Relaxed structures: amorphous Sn57Zn35W8 oxide

A learned potential made each cell by melting and quenching, and DFT then relaxed it at 0 K.

A cell of the glass, with its volume free (O64Sn21W3Zn13), relaxed in r2SCAN+rVV10:
101
Lattice="10.8475 0 0 0 10.8475 0 0 0 10.8475" pbc="T T T"
O 1.769 1.169 0.1
Sn 4.515 3.514 0.101
O 8.612 8.715 0.231
O 0.621 9.158 0.229
O 5.772 7.975 0.341
O 4.967 5.458 0.433
Sn 0.023 0.224 0.491
O 10.812 5.063 0.674
Sn 7.637 1.521 0.969
O 8.225 3.427 0.973
O 2.291 6.769 1.128
O 3.237 9.801 1.238
O 5.769 2.326 1.262
O 8.148 6.085 1.451
O 6.809 10.607 1.536
O 9.462 0.924 1.667
Sn 6.118 6.497 1.733
Sn 1.635 8.57 1.82
O 3.639 3.522 1.952
Sn 8.949 7.872 2.005
Zn 3.211 5.397 2.28
O 10.82 7.424 2.385
O 1.014 10.549 2.439
Zn 2.864 0.377 2.62
Zn 0.31 5.515 2.595
Zn 8.063 4.44 2.716
O 4.386 6.858 2.925
O 7.075 7.911 2.896
O 6.175 4.882 3.088
Sn 5.096 2.89 3.219
O 9.01 9.536 3.234
O 9.95 4.096 3.316
Sn 7.034 9.853 3.363
O 4.996 9.363 3.519
Zn 10.342 0.019 3.646
O 1.86 5.139 3.627
O 4.102 1.188 3.742
O 2.277 8.206 3.78
O 6.96 2.567 3.98
O 8.474 5.957 4.274
W 4.096 8.085 4.334
O 9.848 1.656 4.495
O 4.299 4.002 4.773
O 6.648 0.075 4.907
W 10.22 3.349 4.934
O 10.189 7.909 5.016
O 1.302 2.604 5.07
Zn 5.968 5.103 5.149
O 0.762 10.514 5.223
Zn 1.08 8.651 5.313
Sn 2.421 4.339 5.371
Zn 4.703 0.192 5.467
O 5.06 7.029 5.52
W 8.755 7.07 5.613
O 3.631 9.255 5.735
O 7.485 8.387 5.818
Sn 7.317 1.813 5.851
O 8.751 3.536 5.914
O 0.337 4.698 5.932
Sn 1.485 1.031 6.34
O 2.482 6.085 6.417
O 3.382 1.08 6.646
O 7.21 5.964 6.599
O 6.187 3.529 6.675
O 8.761 0.898 6.856
O 5.874 0.992 7.055
O 9.547 6.477 7.168
O 1.125 8.201 7.192
Sn 6.2 7.678 7.33
O 3.113 3.69 7.382
Sn 0.664 6.213 7.455
Zn 3.009 8.707 7.593
Sn 4.632 2.359 7.734
O 0.557 1.878 7.857
Zn 3.688 5.492 7.89
Sn 7.031 4.606 8.218
O 4.728 8.501 8.301
O 5.486 5.982 8.404
Sn 9.279 1.342 8.673
O 7.451 8.49 8.728
O 8.477 3.226 8.756
O 2.278 10.083 8.777
O 0.591 4.64 8.854
Zn 0.579 9.066 9.032
O 2.79 6.697 9.164
O 5.627 3.411 9.257
Sn 1.536 2.727 9.441
O 0.047 7.126 9.357
O 10.3 10.65 9.403
O 3.545 1.914 9.462
Zn 8.922 7.439 9.532
O 8.2 5.613 9.564
Zn 4.584 7.102 9.944
O 7.818 0.66 10.013
O 5.265 10.733 10.015
O 10.453 2.419 10.216
Sn 3.344 10.76 10.274
O 2.591 4.144 10.427
Sn 9.388 4.201 10.388
Sn 1.414 5.908 10.389
Sn 6.822 9.569 10.409

A cell of the glass, with its volume free (O64Sn21W3Zn13), relaxed in r2SCAN+rVV10:
101
Lattice="10.8197 0 0 0 10.8197 0 0 0 10.8197" pbc="T T T"
O 2.12 1.788 0.011
O 3.328 4.458 0.117
O 3.075 7.355 0.218
O 7.373 9.031 0.234
O 5.035 1.827 0.416
O 5.789 4.701 0.351
O 8.012 0.693 0.492
Sn 9.397 4.064 0.545
O 5.202 6.887 1.091
Zn 9.995 0.701 1.203
O 8.084 6.745 1.422
O 5.128 9.861 1.387
Sn 2.362 0.182 1.468
O 10.711 5.507 1.545
O 7.761 3.938 1.825
Sn 7.166 10.178 1.934
O 9.955 2.676 1.97
Sn 6.482 5.578 2.148
Sn 4.075 8.147 2.191
Sn 4.998 2.249 2.301
O 9.181 10.06 2.336
O 2.364 9.187 2.431
O 0.665 0.49 2.526
O 1.821 3.658 2.634
W 1.232 5.307 2.729
O 2.66 6.393 2.739
O 3.407 1.231 2.839
O 6.738 1.305 2.913
O 5.16 4.08 3.015
Zn 8.59 7.533 3.147
Sn 8.315 2.63 3.247
Zn 0.643 2.22 3.445
O 7.125 8.905 3.504
O 5.282 6.741 3.582
O 7.839 5.763 3.704
O 4.344 9.117 3.992
Sn 10.143 10.212 4.109
O 10.138 8.106 4.154
O 9.549 1.385 4.253
O 0.456 5.372 4.348
Zn 4.205 5.283 4.363
Zn 2.492 9.25 4.491
Sn 5.829 8.267 4.966
O 7.981 3.284 5.113
O 1.314 2.566 5.227
O 1.041 10.429 5.244
O 1.743 7.786 5.548
Sn 7.558 5.346 5.603
O 5.617 4.836 5.668
Sn 10.762 6.864 5.709
O 2.969 5.348 5.838
O 8.94 10.272 5.761
Zn 8.137 1.224 5.922
O 7.421 7.365 5.898
Sn 2.285 1.069 6.136
O 3.634 10.478 6.232
O 3.578 2.704 6.305
O 9.418 5.479 6.3
O 6.175 1.467 6.394
O 4.655 7.519 6.504
O 6.459 9.589 6.53
Sn 1.831 3.983 6.706
Sn 5.456 3.253 6.795
Zn 9.188 3.601 7.124
Sn 2.799 7.055 7.101
O 10.194 8.202 7.093
Sn 8.334 8.904 7.103
Zn 0.632 9.635 7.286
O 0.99 5.855 7.376
Sn 5.216 0.016 7.483
O 0.133 3.168 7.504
O 7.336 4.285 7.49
O 8.6 1.785 7.79
O 1.275 0.613 7.873
Zn 5.747 7.673 8.093
O 1.989 8.541 8.277
O 2.386 3.335 8.605
O 7.672 7.769 8.597
O 3.901 0.989 8.67
O 8.928 10.175 8.703
O 5.24 3.457 8.773
O 3.327 6.072 8.803
O 4.763 9.264 8.787
Zn 2.846 10.195 9.016
O 6.547 0.479 9.111
Zn 0.017 5.704 9.087
Sn 0.78 2.242 9.233
O 5.752 6.201 9.309
W 8.307 0.933 9.414
Sn 6.897 4.462 9.481
Sn 3.778 2.602 9.92
O 8.138 2.945 10.04
O 8.618 5.475 9.98
O 10.183 1.184 10.13
O 0.106 4.012 10.091
O 10.49 7.387 10.065
Zn 1.417 8.154 10.257
Zn 5.692 9.769 10.343
W 4.189 5.955 10.432
Sn 8.505 7.514 10.426
O 1.898 9.972 10.668

A cell of the glass, with its volume free (O64Sn21W3Zn13), relaxed in r2SCAN+rVV10:
101
Lattice="10.8637 0 0 0 10.8637 0 0 0 10.8637" pbc="T T T"
O 9.935 9.095 0.177
O 6.211 0.105 0.338
O 3.278 1.516 0.34
Sn 0.786 8.017 0.263
O 9.638 3.139 0.406
O 7.188 8.017 0.646
O 1.874 9.61 1.007
O 8.786 0.597 1.051
Zn 1.981 2.678 1.123
W 3.696 5.821 1.146
Zn 10.634 0.187 1.601
O 5.862 2.217 1.627
O 2.798 4.362 1.585
O 7.491 4.592 1.605
O 0.283 5.035 1.853
Zn 6.982 6.524 1.888
O 8.974 6.72 1.929
O 4.987 9.197 1.902
O 5.176 5.384 2.149
Sn 7.16 0.658 2.236
O 0.622 1.929 2.324
Zn 10.097 3.297 2.251
O 3.146 7.16 2.251
O 0.564 7.643 2.288
Sn 3.087 9.195 2.542
Sn 6.21 3.711 2.919
W 10.343 6.313 2.931
O 7.73 9.769 3.178
O 2.671 0.21 3.313
O 7.764 2.334 3.382
O 10.714 10.26 3.377
O 6.476 7.139 3.649
O 9.608 4.491 3.664
O 5.655 0.287 3.752
Sn 5.961 9.077 3.845
O 4.67 3.155 4.038
Sn 0.831 0.952 4.122
Sn 4.035 1.351 4.327
O 3.972 8.932 4.335
Zn 9.316 9.276 4.32
O 0.96 5.908 4.496
O 9.673 7.265 4.513
O 6.987 4.569 4.649
O 2.141 2.286 4.909
O 10.055 1.844 5.016
Sn 8.657 3.381 5.006
O 4.169 6.107 5.396
Sn 6.159 6.209 5.43
Zn 3.682 7.863 5.878
O 6.26 8.251 5.892
W 0.076 6.323 5.98
O 0.903 0.129 6.067
O 8.668 10.027 6.082
O 3.826 0.804 6.236
O 9.486 5.143 6.222
O 0.47 8.07 6.418
O 8.024 2.282 6.568
Zn 3.148 5.05 6.566
Sn 9.595 0.869 6.809
Sn 2.091 1.822 6.905
O 1.219 5.565 7.103
O 6.484 5.525 7.322
O 3.163 8.978 7.27
Sn 7.42 8.994 7.438
O 6.281 10.648 7.424
O 3.028 3.433 7.52
O 0.197 2.25 7.565
Sn 1.158 9.58 7.564
Zn 8.417 5.478 7.838
Sn 4.342 10.611 7.918
O 8.686 7.46 8.022
Zn 6.812 1.798 8.061
O 10.274 10.31 8.192
O 3.675 6.131 8.255
O 2.301 0.366 8.36
O 4.891 1.526 8.716
O 5.955 8.08 8.764
O 8.82 1.436 8.859
O 9.28 4.223 9.02
Sn 5.503 6.097 9.098
Zn 2.935 4.302 9.231
Zn 3.151 7.78 9.182
O 1.438 8.672 9.328
O 7.872 9.535 9.424
Sn 10.51 2.635 9.463
O 6.648 2.92 9.803
O 4.036 9.742 9.773
O 7.371 5.868 9.929
Sn 9.322 10.75 10.041
O 1.336 3.56 10.123
Sn 8.591 7.661 10.11
O 10.3 6.652 10.33
Zn 2.26 0.06 10.37
O 4.46 4.695 10.389
O 0.267 0.848 10.481
Sn 8 4.064 10.629
Sn 5.163 1.808 10.663
Zn 0.514 5.154 10.796
O 2.105 6.439 10.8
O 4.619 7.167 10.764
Sn 5.652 9.042 10.771

A cell of the glass, with its volume free (O64Sn21W3Zn13), relaxed in r2SCAN+rVV10:
101
Lattice="10.8161 0 0 0 10.8161 0 0 0 10.8161" pbc="T T T"
Zn 1.82 1.309 0.235
O 9.61 4.217 0.223
O 5.051 7.155 0.158
O 9.401 7.196 0.23
O 2.461 8.375 0.286
Zn 0.757 4.271 0.553
Sn 4.542 3.363 0.718
O 1.398 6.02 0.73
Sn 5.966 8.978 0.716
O 6.417 2.728 0.822
Sn 3.255 6.66 1.098
W 7.885 3.987 1.248
O 6.756 0.048 1.31
O 0.85 0.512 1.642
O 8.762 2.331 1.808
O 3.686 4.796 1.841
O 9.21 9.918 1.825
O 6.978 7.704 2.032
O 4.577 9.772 1.954
O 1.245 3.281 2.117
Sn 8.975 7.737 2.109
O 0.17 8.095 2.122
O 3.846 2.164 2.178
Zn 10.67 2.125 2.341
O 8.627 5.424 2.252
Zn 5.149 0.834 2.539
O 6.472 4.409 2.493
Sn 8.113 0.527 2.853
Sn 0.299 9.944 2.948
O 3.477 7.346 2.966
Sn 2.767 3.36 3.397
O 6.628 1.547 3.664
Sn 7.125 5.932 3.655
Sn 3.878 9.176 3.677
O 10.043 0.954 3.754
O 8.747 7.145 4.049
O 1.981 9.557 3.979
O 7.478 9.84 3.995
O 4.345 0.281 4.417
O 1.936 4.884 4.361
Zn 3.324 6.116 4.483
O 5.415 6.193 4.561
Zn 6.189 3.077 4.782
O 4.279 3.256 4.8
O 10.156 9.507 4.775
O 1.91 2.116 4.982
O 7.658 4.369 4.996
O 5.14 8.879 5.21
Sn 6.32 10.603 5.36
Sn 10.299 0.698 5.788
O 10.167 3.162 5.836
Sn 9.433 7.896 5.832
Zn 1.736 8.783 5.781
Sn 3.685 1.608 5.91
Zn 1.255 3.84 5.85
O 8.346 1.011 5.987
O 3.203 7.222 6.126
O 0.535 7.283 6.093
O 5.804 1.575 6.228
Sn 5.332 7.187 6.331
O 7.391 7.831 6.304
O 1.177 10.563 6.404
W 8.814 4.164 6.524
O 9.194 5.888 6.514
O 5.449 5.438 7.287
O 3.962 10.712 7.305
O 7.456 3.327 7.425
O 6.793 10.246 7.359
O 1.725 4.631 7.487
O 9.468 9.009 7.599
Sn 7.342 1.343 7.743
Sn 1.711 6.594 7.668
O 10.436 1.079 7.845
O 3.4 2.208 7.817
O 1.849 8.598 8.146
Sn 7.475 8.556 8.223
O 9.6 4.18 8.339
O 5.411 7.999 8.252
Sn 0.562 10.138 8.315
Zn 2.666 3.662 8.877
O 7.563 6.636 8.895
W 3.979 0.614 8.964
O 5.755 1.398 9.037
O 3.236 6.546 9.062
O 0.144 6.6 9.115
Zn 10.218 2.502 9.178
Sn 5.314 6.044 9.155
O 2.152 0.204 9.349
Zn 3.468 8.515 9.304
O 8.485 1.217 9.541
Sn 9.15 5.689 9.638
O 4.384 4.383 9.863
O 1.12 2.896 10.021
O 4.642 9.983 9.988
O 7.425 9.259 10.127
O 10.709 9.578 10.121
O 3.656 1.87 10.451
Zn 6.849 1.189 10.607
O 7.285 4.851 10.588
Zn 9.021 10.31 10.611
Sn 0.566 7.753 10.812

A cell of the glass, with its volume free (O64Sn21W3Zn13), relaxed in r2SCAN+rVV10:
101
Lattice="10.8645 0 0 0 10.8645 0 0 0 10.8645" pbc="T T T"
Zn 4.718 6.108 0.085
Sn 6.915 10.708 0.212
W 5.445 2.962 0.353
O 10.304 5.511 0.39
Sn 3.848 9.254 0.365
Zn 9.923 1.71 0.774
Sn 8.566 4.376 0.944
O 4.22 4.124 0.969
O 3.433 7.384 1.047
O 8.406 7.92 1.071
O 8.605 0.213 1.221
O 1.884 2.02 1.186
O 5.853 1.274 1.315
O 5.99 9.265 1.361
O 6.817 3.566 1.634
O 1.514 5.036 1.651
Sn 9.693 9.436 1.681
O 5.751 6.322 1.799
O 9.726 3.03 2.116
O 3.554 10.243 2.179
Zn 2.705 3.553 2.303
W 0.089 5.816 2.442
O 0.187 7.647 2.428
O 9.134 5.561 2.542
Sn 6.956 7.838 2.507
O 0.503 10.198 2.519
Sn 2.039 0.728 2.715
Sn 3.987 6.723 2.835
Zn 4.964 0.48 2.981
O 3.604 1.958 3.287
O 8.392 9.184 3.304
Zn 6.692 2.893 3.463
O 3.473 4.971 3.646
O 1.09 2.325 3.679
O 5.22 7.99 3.844
Sn 1.214 8.862 3.948
O 2.454 7.338 4.025
Sn 10.012 2.55 4.09
O 0.545 5.423 4.138
O 6.351 0.936 4.301
O 8.232 3.631 4.327
O 7.52 6.885 4.27
O 2.154 10.496 4.54
Zn 7.896 10.672 4.536
O 9.568 0.723 4.644
Zn 2.664 2.333 5.045
O 5.456 3.324 5
Zn 9.035 7.927 5.143
Sn 2.398 5.573 5.317
O 10.726 8.832 5.303
Sn 5.938 6.974 5.481
O 4.001 1.017 5.897
O 10.222 3.45 5.875
W 5.642 1.927 6.07
Sn 8.54 4.591 6.069
O 4.211 6.212 6.078
O 2.204 3.804 6.187
O 9.457 6.328 6.15
O 8.308 9.55 6.217
O 1.182 1.342 6.319
Zn 10.251 10.649 6.258
O 3.304 8.982 6.548
O 6.75 5.507 6.581
O 7.423 2.141 6.673
Sn 2.326 10.621 6.711
O 1.898 6.585 6.973
O 5.751 8.074 7.135
O 5.974 0.034 7.331
Sn 0.66 2.956 7.393
Zn 0.028 6.412 7.384
O 5.05 2.604 7.67
Sn 3.675 7.427 7.71
Sn 7.164 9.316 7.814
O 0.603 9.945 7.819
O 9.845 1.489 7.943
O 8.187 4.262 8.085
O 10.78 4.607 8.164
O 2.945 0.587 8.462
Sn 8.2 2.344 8.623
Sn 6.848 5.688 8.655
O 7.893 7.523 8.674
Sn 4.879 0.881 8.771
O 4.975 6.269 9.069
O 0.084 7.154 9.122
Zn 10.068 10.607 9.113
O 1.556 2.994 9.276
O 3.107 8.191 9.444
O 8.082 10.19 9.381
Zn 1.202 8.779 9.486
O 6.665 1.547 9.772
O 6.079 3.981 9.911
O 5.246 10.098 9.949
Zn 0.49 4.528 9.964
Sn 1.974 1.269 10.207
Sn 9.303 7.238 10.21
O 0.064 0.788 10.421
O 4.096 1.924 10.363
O 8.954 2.972 10.417
O 7.819 5.76 10.487
O 10.325 9 10.688
O 2.176 10.19 10.763

A cell of the glass, with its volume free (O64Sn21W3Zn13), relaxed in r2SCAN+rVV10:
101
Lattice="10.8381 0 0 0 10.8381 0 0 0 10.8381" pbc="T T T"
O 2.521 0.5 0.041
O 7.437 3.103 0.001
Sn 3.522 7.258 0.116
O 10.787 2.612 0.265
O 7.509 9.083 0.38
Zn 1.115 4.275 0.627
O 10.006 6.822 0.734
Zn 7.067 7.12 0.682
O 5.256 6.421 0.779
O 5.15 10.456 0.798
O 2.64 5.643 0.962
O 10.157 9.762 1.016
Sn 4.022 1.17 1.325
O 8.467 1.094 1.422
O 3.442 3.017 1.39
Zn 1.338 9.338 1.371
Sn 4.41 4.694 1.613
Zn 6.803 10.577 1.918
Sn 7.405 2.828 2.054
O 3.314 7.89 2.109
Zn 9.71 8.052 2.233
O 5.869 1.586 2.272
O 6.253 4.471 2.273
O 8.749 4.274 2.483
O 0.769 4.923 2.528
O 7.883 7.344 2.469
Sn 9.961 0.457 2.607
O 1.016 10.576 2.828
O 0.714 7.955 2.947
Sn 2.07 6.43 2.981
O 3.466 0.636 3.12
O 10.805 2.182 3.278
Zn 4.757 8.193 3.369
O 3.544 5.04 3.451
Sn 7.451 5.658 3.567
O 6.017 9.772 3.556
Zn 1.805 1.471 3.709
O 9.395 9.695 3.699
Sn 10.277 4.138 3.795
O 8.062 2.067 3.876
Zn 7.597 8.742 3.955
Zn 5.105 0.745 4.097
O 5.917 6.835 4.252
O 9.344 5.922 4.381
O 3.002 8.922 4.53
Sn 0.906 9.315 4.537
O 6.887 4.331 4.966
O 2.119 6.457 5.03
O 2.678 2.579 5.119
O 1.053 0.302 5.369
O 5.854 1.854 5.434
O 0.589 4.185 5.413
Sn 2.659 4.565 5.389
W 7.72 2.501 5.652
O 8.035 8.102 5.75
Zn 5.814 5.651 5.949
Zn 9.656 6.929 5.986
O 0.265 8.21 6.044
O 9.087 3.68 6.08
Sn 3.904 9.142 6.226
O 3.832 0.279 6.265
O 8.518 1.102 6.252
Sn 2.043 1.416 6.665
O 4.167 4.899 6.656
O 5.457 8.077 6.699
O 6.406 10.528 6.829
Zn 1.574 7.049 6.969
W 7.406 9.098 7.142
Sn 5.21 1.447 7.318
Sn 10.582 4.195 7.39
O 1.706 5.099 7.465
O 6.724 2.743 7.597
O 3.522 2.465 7.731
O 9.835 6.048 7.745
O 2.682 8.617 7.681
O 0.649 2.453 7.789
O 6.599 5.758 7.774
O 8.893 9.727 7.833
O 1.823 0.314 8.375
Zn 5.25 7.007 8.394
Sn 3.425 4.38 8.588
O 9.017 3.565 8.802
O 6.894 8.415 8.779
O 4.762 0.204 8.902
Sn 6.989 4.255 9.029
O 3.589 6.327 9.147
O 10.086 8.12 9.332
Sn 2.965 9.869 9.332
O 10.304 0.616 9.607
O 7.721 0.383 9.718
Sn 1.232 1.755 9.737
O 5.105 4.034 9.72
O 4.561 8.63 9.82
O 2.241 3.455 9.934
O 0.233 5.19 9.853
W 9.763 6.39 9.87
Sn 9.243 9.795 10.029
Sn 6.115 9.979 9.973
O 7.969 5.902 10.137
Sn 9.008 2.065 10.183
O 2.001 8.589 10.583
